Relaxed structures: Pm-3m TiRu(100) on R-3m CaGa2As2(11-20)

6 cells of TiRu(100) on 1 of CaGa2As2(11-20), with [01-2] along [1-100]; the film is strained by +3.6% and −2.0% in the plane and −0.1% along its normal. The learned potential PET-MAD placed the film on the substrate, for up to three pairs of terminations. DFT then relaxed up to 6 Å on each side of the interface, with the rest of the substrate held and the rest of the film rigid, and the same atoms of each slab alone.

The interface (24 As, 12 Ca, 24 Ga, 24 Ru and 24 Ti atoms), relaxed in r2SCAN+rVV10:
108
Lattice="6.8868 0 0 2.2956 8.2967 0 0 0 48" pbc="T T F"
As 5.643 1.868 6.897
As 3.53 6.44 6.888
Ca 3.441 0.003 7.112
Ga 7.659 2.981 7.37
Ga 1.523 5.299 7.356
Ca 6.884 0 8.894
Ga 4.654 2.933 8.926
Ga 4.529 5.369 8.918
As 2.307 1.905 8.998
As 6.882 6.387 8.983
As 5.722 1.905 10.992
Ga 1.107 2.927 11.005
Ga 8.071 5.376 10.999
As 3.461 6.39 10.989
Ca 5.738 8.291 11.002
Ca 0 0 12.968
As 2.296 1.917 12.968
Ga 4.591 2.937 12.968
Ga 4.591 5.36 12.968
As 6.887 6.379 12.968
Ca 3.443 0 14.956
As 5.739 1.917 14.956
Ga 1.148 2.937 14.956
Ga 8.035 5.36 14.956
As 3.443 6.379 14.956
Ca 0 0 16.944
As 2.296 1.917 16.944
Ga 4.591 2.937 16.944
Ga 4.591 5.36 16.944
As 6.887 6.379 16.944
Ca 3.443 0 18.932
As 5.739 1.917 18.932
Ga 1.148 2.937 18.932
Ga 8.035 5.36 18.932
As 3.443 6.379 18.932
Ca 0 0 20.92
As 2.296 1.917 20.92
Ga 4.591 2.937 20.92
Ga 4.591 5.36 20.92
As 6.887 6.379 20.92
Ca 3.443 0 22.908
As 5.739 1.917 22.908
Ga 1.148 2.937 22.908
Ga 8.035 5.36 22.908
As 3.443 6.379 22.908
Ca -0.001 0 24.886
As 2.293 1.93 24.896
Ga 4.572 2.947 24.862
Ga 4.609 5.35 24.863
As 6.888 6.367 24.896
Ca 3.442 0.002 26.909
As 5.716 2.017 26.861
Ga 1.186 2.906 26.943
Ga 7.995 5.391 26.943
As 3.464 6.282 26.862
Ca 6.883 0 28.588
As 2.346 1.756 29.004
As 6.829 6.54 29.003
Ga 5.458 2.819 29.238
Ga 3.716 5.48 29.238
Ru 4.689 0.652 30.634
Ru 3.289 3.361 30.628
Ru 5.884 4.938 30.627
Ru 4.482 7.647 30.635
Ru 0.608 2.081 30.704
Ru 8.565 6.217 30.704
Ti 6.881 0.001 31.994
Ti 5.347 2.753 32.032
Ti 8.029 4.149 32.024
Ti 3.825 5.545 32.033
Ti 2.686 1.367 32.069
Ti 6.486 6.933 32.068
Ru 4.782 0.695 33.636
Ru 7.449 2.076 33.647
Ru 3.246 3.464 33.632
Ru 5.926 4.834 33.632
Ru 1.722 6.222 33.647
Ru 4.389 7.604 33.636
Ti 6.881 0.001 35.1
Ti 2.67 1.388 35.116
Ti 5.354 2.77 35.106
Ti 8.029 4.149 35.101
Ti 3.817 5.529 35.107
Ti 6.5 6.911 35.116
Ru 4.777 0.692 36.657
Ru 7.455 2.075 36.657
Ru 3.246 3.458 36.657
Ru 5.924 4.841 36.657
Ru 8.602 6.224 36.657
Ru 4.394 7.606 36.657
Ti 6.881 0.003 38.158
Ti 2.672 1.386 38.158
Ti 5.35 2.769 38.158
Ti 8.028 4.152 38.158
Ti 3.82 5.534 38.158
Ti 6.498 6.917 38.158
Ru 4.777 0.689 39.748
Ru 7.455 2.072 39.748
Ru 3.246 3.454 39.748
Ru 5.925 4.837 39.748
Ru 8.603 6.22 39.748
Ru 4.394 7.603 39.748
Ti 6.882 0.002 41.134
Ti 2.674 1.385 41.134
Ti 5.352 2.768 41.134
Ti 8.03 4.151 41.134
Ti 3.821 5.533 41.134
Ti 6.5 6.916 41.134

The strained slab of Pm-3m TiRu(100) alone (24 Ru and 24 Ti atoms), relaxed in r2SCAN+rVV10:
48
Lattice="6.8868 0 0 2.2956 8.2967 0 0 0 24" pbc="T T F"
Ru 4.769 0.692 6.819
Ru 7.447 2.075 6.819
Ru 3.239 3.458 6.819
Ru 5.917 4.841 6.819
Ru 8.595 6.223 6.819
Ru 4.387 7.606 6.819
Ti 6.873 0.001 8.057
Ti 2.664 1.384 8.057
Ti 5.342 2.767 8.057
Ti 8.021 4.15 8.057
Ti 3.812 5.532 8.057
Ti 6.49 6.915 8.057
Ru 4.769 0.693 9.704
Ru 7.447 2.076 9.704
Ru 3.239 3.459 9.704
Ru 5.917 4.841 9.704
Ru 8.595 6.224 9.704
Ru 4.386 7.607 9.704
Ti 6.873 0.002 11.139
Ti 2.665 1.385 11.139
Ti 5.343 2.768 11.139
Ti 8.021 4.151 11.139
Ti 3.813 5.534 11.139
Ti 6.491 6.916 11.139
Ru 4.769 0.694 12.706
Ru 7.447 2.077 12.706
Ru 3.239 3.459 12.706
Ru 5.917 4.842 12.706
Ru 8.595 6.225 12.706
Ru 4.387 7.608 12.706
Ti 6.873 0.005 14.207
Ti 2.665 1.387 14.207
Ti 5.343 2.77 14.207
Ti 8.021 4.153 14.207
Ti 3.813 5.536 14.207
Ti 6.491 6.919 14.207
Ru 4.77 0.69 15.797
Ru 7.448 2.073 15.797
Ru 3.239 3.456 15.797
Ru 5.917 4.839 15.797
Ru 8.596 6.221 15.797
Ru 4.387 7.604 15.797
Ti 6.875 0.004 17.183
Ti 2.666 1.386 17.183
Ti 5.345 2.769 17.183
Ti 8.023 4.152 17.183
Ti 3.814 5.535 17.183
Ti 6.492 6.918 17.183

The interface (24 As, 12 Ca, 24 Ga, 24 Ru and 24 Ti atoms), relaxed in r2SCAN+rVV10:
108
Lattice="6.8868 0 0 2.2956 8.2967 0 0 0 48" pbc="T T F"
As 5.643 1.868 6.799
As 3.53 6.44 6.79
Ca 3.441 0.003 7.014
Ga 7.659 2.981 7.271
Ga 1.523 5.299 7.257
Ca 6.884 0 8.796
Ga 4.654 2.933 8.827
Ga 4.529 5.369 8.82
As 2.307 1.905 8.899
As 6.882 6.387 8.885
As 5.722 1.905 10.893
Ga 1.107 2.927 10.906
Ga 8.071 5.376 10.9
As 3.461 6.39 10.891
Ca 5.738 8.291 10.903
Ca 0 0 12.869
As 2.296 1.917 12.869
Ga 4.591 2.937 12.869
Ga 4.591 5.36 12.869
As 6.887 6.379 12.869
Ca 3.443 0 14.857
As 5.739 1.917 14.857
Ga 1.148 2.937 14.857
Ga 8.035 5.36 14.857
As 3.443 6.379 14.857
Ca 0 0 16.845
As 2.296 1.917 16.845
Ga 4.591 2.937 16.845
Ga 4.591 5.36 16.845
As 6.887 6.379 16.845
Ca 3.443 0 18.833
As 5.739 1.917 18.833
Ga 1.148 2.937 18.833
Ga 8.035 5.36 18.833
As 3.443 6.379 18.833
Ca 0 0 20.821
As 2.296 1.917 20.821
Ga 4.591 2.937 20.821
Ga 4.591 5.36 20.821
As 6.887 6.379 20.821
Ca 3.443 0 22.809
As 5.739 1.917 22.809
Ga 1.148 2.937 22.809
Ga 8.035 5.36 22.809
As 3.443 6.379 22.809
As 2.291 1.938 24.822
Ga 4.579 2.947 24.753
Ga 4.599 5.347 24.753
As 6.887 6.355 24.822
Ca 9.18 8.295 24.767
As 5.711 1.998 26.736
As 3.462 6.293 26.735
Ca 5.734 8.294 26.836
Ga 1.21 2.89 26.918
Ga 7.964 5.4 26.918
Ca 9.176 8.292 28.405
As 2.352 1.657 29.088
Ga 5.337 2.833 29.108
Ga 3.829 5.453 29.107
As 6.817 6.63 29.087
Ti 4.694 0.631 30.751
Ti 3.186 3.451 30.822
Ti 5.981 4.837 30.822
Ti 4.472 7.655 30.751
Ti 7.386 2.127 30.855
Ti 1.782 6.159 30.855
Ru 2.684 1.363 32.339
Ru 5.324 2.767 32.317
Ru 8.027 4.143 32.325
Ru 3.843 5.519 32.317
Ru 6.482 6.923 32.339
Ru 9.174 8.291 32.266
Ti 4.781 0.686 33.85
Ti 7.451 2.063 33.869
Ti 3.247 3.45 33.869
Ti 5.919 4.836 33.869
Ti 8.602 6.223 33.869
Ti 4.385 7.6 33.85
Ru 9.174 8.291 35.347
Ru 2.668 1.375 35.358
Ru 5.351 2.757 35.355
Ru 8.027 4.143 35.359
Ru 3.815 5.529 35.356
Ru 6.498 6.91 35.358
Ti 4.774 0.686 36.92
Ti 7.452 2.069 36.92
Ti 3.244 3.451 36.92
Ti 5.922 4.834 36.92
Ti 8.6 6.217 36.92
Ti 4.391 7.6 36.92
Ru 2.671 1.377 38.376
Ru 5.35 2.76 38.376
Ru 8.028 4.143 38.376
Ru 3.819 5.525 38.376
Ru 6.497 6.908 38.376
Ru 9.176 8.291 38.376
Ti 4.775 0.683 40.025
Ti 7.453 2.065 40.025
Ti 3.244 3.448 40.025
Ti 5.923 4.831 40.025
Ti 8.601 6.214 40.025
Ti 4.392 7.596 40.025
Ru 2.672 1.375 41.244
Ru 5.351 2.758 41.244
Ru 8.029 4.14 41.244
Ru 3.82 5.523 41.244
Ru 6.498 6.906 41.244
Ru 9.177 8.289 41.244

The strained slab of Pm-3m TiRu(100) alone (24 Ru and 24 Ti atoms), relaxed in r2SCAN+rVV10:
48
Lattice="6.8868 0 0 2.2956 8.2967 0 0 0 24" pbc="T T F"
Ti 4.776 0.685 6.827
Ti 7.454 2.068 6.828
Ti 3.246 3.451 6.828
Ti 5.924 4.834 6.828
Ti 8.602 6.216 6.828
Ti 4.394 7.599 6.828
Ru 2.674 1.378 8.2
Ru 5.352 2.761 8.2
Ru 8.03 4.144 8.2
Ru 3.822 5.527 8.2
Ru 6.5 6.909 8.2
Ru 9.178 8.292 8.199
Ti 4.777 0.688 9.817
Ti 7.455 2.07 9.817
Ti 3.247 3.453 9.817
Ti 5.925 4.836 9.817
Ti 8.603 6.22 9.817
Ti 4.395 7.601 9.817
Ru 2.672 1.379 11.279
Ru 5.351 2.762 11.279
Ru 8.029 4.145 11.279
Ru 3.82 5.527 11.279
Ru 6.498 6.91 11.279
Ru 9.176 8.293 11.279
Ti 4.775 0.688 12.857
Ti 7.453 2.071 12.857
Ti 3.245 3.453 12.857
Ti 5.923 4.836 12.857
Ti 8.601 6.219 12.857
Ti 4.392 7.602 12.857
Ru 2.672 1.379 14.314
Ru 5.351 2.762 14.314
Ru 8.029 4.144 14.314
Ru 3.82 5.527 14.314
Ru 6.498 6.91 14.314
Ru 9.177 8.293 14.314
Ti 4.776 0.684 15.962
Ti 7.454 2.067 15.962
Ti 3.245 3.45 15.962
Ti 5.923 4.833 15.962
Ti 8.602 6.216 15.962
Ti 4.393 7.598 15.962
Ru 2.673 1.377 17.181
Ru 5.351 2.76 17.181
Ru 8.03 4.142 17.181
Ru 3.821 5.525 17.181
Ru 6.499 6.908 17.181
Ru 9.177 8.291 17.181
